Relaxed structures: P6/mmm LaCu2(10-11) on Pmc21 AlInN2(010) [wurtzite (10-10)]

4 cells of LaCu2(10-11) on 5 of AlInN2(010), with [1-210] along [201]; the film is strained by −0.9% and −2.7% in the plane and +2.8% along its normal. The learned potential PET-MAD placed the film on the substrate, for up to three pairs of terminations. DFT then relaxed up to 6 Å on each side of the interface, with the rest of the substrate held and the rest of the film rigid, and the same atoms of each slab alone.

The interface (40 Al, 40 Cu, 40 In, 20 La and 80 N atoms), relaxed in r2SCAN+rVV10:
220
Lattice="-6.5761 5.3682 0 -3.288 -10.7364 0 0 0 48" pbc="T T F"
N -6.577 -7.602 6.818
N -3.288 -7.602 6.818
N -6.577 -2.234 6.818
N -3.288 -2.234 6.818
N -6.577 3.134 6.818
In -6.578 -5.567 6.976
In -3.29 -5.567 6.976
In -6.578 -0.199 6.976
In -3.29 -0.199 6.976
In -6.578 5.17 6.976
Al -4.932 -8.075 7.601
Al -8.22 -2.707 7.601
Al -4.932 -2.707 7.601
Al -1.644 -2.707 7.601
Al -4.932 2.661 7.601
N -8.222 -4.585 7.84
N -4.934 -4.585 7.84
N -1.646 -4.585 7.84
N -4.934 0.783 7.84
N -1.646 0.783 7.84
N -4.933 -7.261 9.366
N -8.221 -1.893 9.366
N -4.933 -1.893 9.366
N -1.645 -1.893 9.366
N -4.933 3.475 9.366
Al -8.22 -5.391 9.581
Al -4.932 -5.391 9.581
Al -8.22 -0.023 9.581
Al -4.932 -0.023 9.581
Al -1.644 -0.023 9.581
N -3.289 -10.227 10.396
N -6.577 -4.859 10.396
N -3.289 -4.859 10.396
N -6.577 0.509 10.396
N -3.289 0.509 10.396
In -6.577 -8.043 10.46
In -3.289 -8.043 10.46
In -6.577 -2.675 10.46
In -3.289 -2.675 10.46
In -6.577 2.694 10.46
In -6.576 -5.372 12.491
In -3.288 -5.372 12.491
In -6.576 -0.004 12.491
In -3.288 -0.004 12.491
In -6.576 5.364 12.491
N -6.576 -7.554 12.57
N -3.288 -7.554 12.57
N -6.576 -2.185 12.57
N -3.288 -2.185 12.57
N -6.576 3.183 12.57
Al -4.932 -8.063 13.434
Al -8.22 -2.695 13.434
Al -4.932 -2.695 13.434
Al -1.644 -2.695 13.434
Al -4.932 2.673 13.434
N -8.22 -4.572 13.586
N -4.932 -4.572 13.586
N -1.644 -4.572 13.586
N -4.932 0.796 13.586
N -1.644 0.796 13.586
N -4.932 -7.256 15.13
N -8.22 -1.888 15.13
N -4.932 -1.888 15.13
N -1.644 -1.888 15.13
N -4.932 3.481 15.13
Al -8.22 -5.379 15.283
Al -4.932 -5.379 15.283
Al -8.22 -0.011 15.283
Al -4.932 -0.011 15.283
Al -1.644 -0.011 15.283
N -3.288 -10.238 16.146
N -6.576 -4.87 16.146
N -3.288 -4.87 16.146
N -6.576 0.499 16.146
N -3.288 0.499 16.146
In -3.288 -8.056 16.226
In -6.576 -2.688 16.226
In -3.288 -2.688 16.226
In -6.576 2.68 16.226
In -3.288 2.68 16.226
N -6.576 -7.554 18.333
N -3.288 -7.554 18.333
In -6.576 -5.372 18.253
In -3.288 -5.372 18.253
N -6.576 -2.185 18.333
N -3.288 -2.185 18.333
In -6.576 -0.004 18.253
In -3.288 -0.004 18.253
N -6.576 3.183 18.333
In -6.576 5.364 18.253
Al -4.932 -8.063 19.196
Al -8.22 -2.695 19.196
Al -4.932 -2.695 19.196
Al -1.644 -2.695 19.196
Al -4.932 2.673 19.196
N -8.22 -4.572 19.349
N -4.932 -4.572 19.349
N -1.644 -4.572 19.349
N -4.932 0.796 19.349
N -1.644 0.796 19.349
N -4.932 -7.256 20.892
N -8.22 -1.888 20.892
N -4.932 -1.888 20.892
N -1.644 -1.888 20.892
N -4.932 3.481 20.892
Al -8.22 -5.379 21.045
Al -4.932 -5.379 21.045
Al -8.22 -0.011 21.045
Al -4.932 -0.011 21.045
Al -1.644 -0.011 21.045
N -3.288 -10.238 21.908
N -6.576 -4.87 21.908
N -3.288 -4.87 21.908
N -6.576 0.499 21.908
N -3.288 0.499 21.908
In -3.288 -8.056 21.988
In -6.576 -2.688 21.988
In -3.288 -2.688 21.988
In -6.576 2.68 21.988
In -3.288 2.68 21.988
In -6.574 -5.383 23.985
In -3.281 -5.371 24.012
In -6.576 -0.009 24.018
In -3.28 -0.021 23.999
In -6.572 5.341 23.978
N -6.574 -7.556 24.097
N -3.289 -7.544 24.105
N -6.568 -2.183 24.104
N -3.274 -2.196 24.097
N -6.57 3.168 24.093
Al -4.933 -8.063 24.977
Al -8.217 -2.682 24.976
Al -4.918 -2.694 24.974
Al -1.634 -2.716 24.976
Al -4.928 2.648 24.964
N -8.225 -4.566 25.053
N -4.946 -4.575 25.077
N -1.643 -4.59 25.122
N -4.914 0.776 25.09
N -1.622 0.795 25.063
N -4.947 3.463 26.647
N -4.957 -7.27 26.69
Al -8.233 -5.406 26.687
Al -4.987 -5.383 26.745
N -8.209 -1.897 26.69
N -4.88 -1.893 26.677
N -1.62 -1.889 26.657
Al -1.587 -0.013 26.722
Al -1.656 -5.374 26.831
Al -4.879 -0.003 26.788
N -6.622 -4.916 27.715
N -3.351 -4.855 27.686
N -6.545 0.501 27.68
N -3.217 0.499 27.688
N -3.259 -10.293 27.754
In -3.294 -7.985 27.884
In -6.621 -7.932 27.93
In -6.521 -2.635 27.852
In -3.236 -2.586 27.919
In -6.577 2.834 27.934
La -8.138 -4.932 29.602
La -2.176 0.307 29.715
La -4.151 -5.143 29.789
La -6.27 0.273 29.886
Cu -4.756 2.791 30.225
Cu -1.659 -2.721 30.279
Cu -3.43 -8.001 30.509
Cu -6.276 -2.679 30.498
Cu -3.952 -2.231 30.77
Cu -5.806 -7.754 30.9
Cu -8.214 -1.347 31.326
Cu -6.555 3.972 31.32
Cu -2.307 -4.253 32.113
Cu -4.031 -9.507 32.313
Cu -7.441 -6.764 32.37
Cu -5.651 -1.437 32.478
La -7.585 -3.759 33.147
Cu -4.494 -3.509 33.063
La -5.909 1.638 33.147
La -4.28 -6.495 33.174
La -2.623 -1.149 33.184
Cu -2.924 1.931 33.229
Cu -7.764 -0.625 33.528
Cu -6.194 4.764 33.516
Cu -2.277 -7.294 35.307
Cu -5.565 -4.609 35.307
Cu -0.633 -1.925 35.307
Cu -3.921 0.759 35.307
La -4.188 -9.632 35.771
La -7.476 -6.948 35.771
La -2.544 -4.264 35.771
La -5.832 -1.58 35.771
Cu -4.451 -6.601 36.232
Cu -7.739 -3.917 36.232
Cu -2.807 -1.233 36.232
Cu -6.095 1.451 36.232
Cu -5.459 -7.834 38.174
Cu -8.747 -5.15 38.174
Cu -3.815 -2.466 38.174
Cu -7.103 0.219 38.174
La -2.441 -7.496 38.341
La -5.729 -4.812 38.341
La -0.797 -2.128 38.341
La -4.085 0.557 38.341
Cu -4.325 -9.798 39.208
Cu -7.613 -7.114 39.208
Cu -2.681 -4.43 39.208
Cu -5.969 -1.746 39.208
Cu -4.039 -6.09 40.575
Cu -7.327 -3.406 40.575
Cu -2.395 -0.722 40.575
Cu -5.683 1.962 40.575
Cu -3.056 -8.238 41.08
Cu -6.343 -5.553 41.08
Cu -1.411 -2.869 41.08
Cu -4.699 -0.185 41.08
La -5.988 -8.474 41.29
La -9.276 -5.79 41.29
La -4.344 -3.106 41.29
La -7.632 -0.421 41.29

The strained slab of P6/mmm LaCu2(10-11) alone (40 Cu and 20 La atoms), relaxed in r2SCAN+rVV10:
60
Lattice="-6.5761 5.3682 0 -3.288 -10.7364 0 0 0 25.6" pbc="T T F"
Cu -3.833 -5.957 7.195
Cu -7.121 -3.273 7.195
Cu -2.189 -0.589 7.195
Cu -5.477 2.095 7.195
La -5.781 -8.35 7.325
La -9.069 -5.665 7.325
La -4.137 -2.981 7.325
La -7.425 -0.297 7.325
Cu -2.778 -8.018 7.814
Cu -6.066 -5.334 7.814
Cu -1.134 -2.649 7.814
Cu -4.422 0.035 7.814
Cu -3.931 -9.454 9.483
Cu -7.219 -6.77 9.483
Cu -2.287 -4.086 9.483
Cu -5.575 -1.402 9.483
La -4.175 -6.381 10.107
La -7.463 -3.697 10.107
La -2.531 -1.013 10.107
La -5.819 1.671 10.107
Cu -4.454 -3.363 10.487
Cu -7.742 -0.679 10.487
Cu -2.81 2.005 10.487
Cu -6.098 4.689 10.487
Cu -5.538 -4.673 12.332
Cu -8.826 -1.989 12.332
Cu -3.894 0.695 12.332
Cu -7.182 3.379 12.332
La -4.161 -9.695 12.796
La -7.449 -7.011 12.796
La -2.517 -4.327 12.796
La -5.805 -1.643 12.796
Cu -4.425 -6.664 13.257
Cu -7.713 -3.98 13.257
Cu -2.781 -1.296 13.257
Cu -6.069 1.388 13.257
Cu -5.433 -7.897 15.199
Cu -8.72 -5.213 15.199
Cu -3.788 -2.529 15.199
Cu -7.077 0.155 15.199
La -2.414 -7.559 15.366
La -5.702 -4.875 15.366
La -0.77 -2.191 15.366
La -4.058 0.493 15.366
Cu -4.299 -9.861 16.233
Cu -7.587 -7.177 16.233
Cu -2.655 -4.493 16.233
Cu -5.943 -1.809 16.233
Cu -4.012 -6.153 17.6
Cu -7.3 -3.469 17.6
Cu -2.368 -0.785 17.6
Cu -5.656 1.899 17.6
Cu -3.029 -8.301 18.105
Cu -6.317 -5.617 18.105
Cu -1.385 -2.933 18.105
Cu -4.673 -0.249 18.105
La -5.962 -8.537 18.315
La -9.25 -5.853 18.315
La -4.318 -3.169 18.315
La -7.606 -0.485 18.315
